Relaxed structures from a DFT study of gaseous ZnCl(NiPr2); name: chloro(diisopropylamido)zinc

They can include metastable forms and fragments. An ion may have rearranged or come apart. Learned potentials proposed many of the starting structures.

The neutral form of ZnCl(NiPr2) (6 C, 1 Cl, 14 H, 1 N and 1 Zn atoms, singlet), relaxed in ωB97X-D3(BJ):
23
pbc="F F F"
Zn 1.009 1.616 1.089
Cl 1.98 3.16 2.129
C -1.352 0.465 -1.769
C 0.086 0.306 -1.263
C 0.967 1.435 -1.795
N 0.171 0.286 0.191
C -0.418 -0.84 0.903
C 0.315 -2.16 0.633
C -0.428 -0.53 2.399
H -1.387 0.458 -2.871
H -1.778 1.417 -1.411
H -2 -0.351 -1.413
H 0.488 -0.642 -1.673
H 2.017 1.298 -1.484
H 0.948 1.485 -2.894
H 0.61 2.414 -1.422
H -1.473 -0.968 0.59
H 0.318 -2.41 -0.438
H 1.363 -2.086 0.967
H -0.165 -2.996 1.168
H -0.877 -1.347 2.982
H 0.606 -0.398 2.774
H -1.001 0.389 2.608

The cation of ZnCl(NiPr2) (6 C, 1 Cl, 14 H, 1 N and 1 Zn atoms, charge +1, doublet), relaxed in ωB97X-D3(BJ):
23
pbc="F F F"
Zn 0.965 1.582 1.06
Cl 1.899 3.106 2.074
C -1.486 0.941 -1.531
C -0.108 0.281 -1.316
C 1.029 1.087 -1.934
N 0.1 0.171 0.116
C -0.345 -1.013 0.827
C 0.809 -2.036 0.785
C -0.74 -0.634 2.251
H -1.678 1.005 -2.612
H -1.504 1.962 -1.118
H -2.294 0.355 -1.069
H -0.137 -0.74 -1.732
H 2.006 0.611 -1.76
H 0.888 1.176 -3.021
H 1.05 2.12 -1.536
H -1.207 -1.431 0.279
H 1.09 -2.29 -0.246
H 1.696 -1.653 1.315
H 0.479 -2.955 1.291
H -1.084 -1.521 2.801
H 0.127 -0.233 2.812
H -1.554 0.107 2.263

The anion of ZnCl(NiPr2) (6 C, 1 Cl, 14 H, 1 N and 1 Zn atoms, charge -1, doublet), relaxed in ωB97X-D3(BJ):
23
pbc="F F F"
Zn 0.906 -0.532 -2.066
Cl -0.614 -0.621 -3.807
C 1.13 -1.036 1.649
C 1.124 0.252 0.801
C 2.558 0.635 0.428
N 0.278 0.176 -0.371
C -1.147 0.264 -0.078
C -1.804 1.393 -0.886
C -1.901 -1.059 -0.301
H 0.109 -1.299 1.969
H 1.521 -1.872 1.044
H 1.755 -0.931 2.556
H 0.741 1.064 1.464
H 2.565 1.582 -0.135
H 3.007 -0.137 -0.219
H 3.189 0.747 1.328
H -1.264 0.525 0.996
H -2.881 1.492 -0.653
H -1.699 1.191 -1.963
H -1.306 2.352 -0.665
H -2.966 -0.973 -0.015
H -1.856 -1.342 -1.365
H -1.446 -1.87 0.289
